Relaxed point defects in AuZnAl (F-43m)

Each is one defect in a periodic cell, named by the atoms that it adds and removes. Nearby atoms may have rearranged, and its site needn't be the most stable one. Unless it was free, the lattice is the bulk crystal's, which may come from another functional.

One interstitial H atom (Al16Au16HZn16), relaxed in r2SCAN with the lattice free:
49
Lattice="-5.8846 6.3455 -5.8857 -5.8861 -6.3453 -5.8849 -5.8352 -6.3442 5.8348" pbc="T T T"
Al -11.775 -0.248 -8.87
Zn -8.858 -0.012 -8.85
Au -10.283 -1.64 -7.373
Al -14.73 -6.328 -5.915
Zn -11.77 -6.302 -5.916
Al -8.81 -6.325 -5.899
Al -11.77 -3.207 -5.918
Zn -8.814 -3.185 -5.904
Al -8.859 0.021 -5.95
Au -7.394 -1.523 -4.485
Au -7.385 4.705 -4.477
Au -10.278 -4.755 -4.437
Au -4.476 -4.751 -4.398
Al -11.753 -6.359 -3.007
Zn -8.811 -6.357 -3
H -5.897 -4.749 -2.977
Zn -11.752 -3.144 -3.008
Al -8.824 -3.142 -3.002
Zn -5.889 -2.912 -2.984
Zn -8.842 0.043 -2.99
Al -5.892 0.035 -2.982
Zn -5.891 3.131 -2.982
Au -13.226 -4.754 -1.578
Au -7.306 -4.75 -1.568
Au -10.272 -7.924 -1.53
Au -10.275 -1.579 -1.527
Au -4.389 -1.523 -1.48
Au -7.374 1.588 -1.5
Al -11.747 -9.487 -0.08
Zn -5.874 -6.357 -0.063
Zn -11.734 -6.301 -0.098
Al -8.774 -6.326 -0.101
Al -11.734 -3.207 -0.097
Zn -8.778 -3.175 -0.096
Zn -2.97 -3.185 -0.06
Zn -8.839 -9.518 -0.035
Al -5.872 -3.142 -0.05
Zn -0.024 -0.012 -0.015
Au -7.344 -7.924 1.397
Au -10.244 -4.757 1.37
Au -4.437 -4.755 1.404
Au -7.347 -1.579 1.401
Al -8.795 -9.487 2.872
Al -5.867 -6.359 2.878
Zn -8.776 -6.302 2.86
Al -8.777 -3.207 2.86
Al -2.956 -3.207 2.896
Zn -5.866 -3.144 2.878
Au -7.296 -4.754 4.352
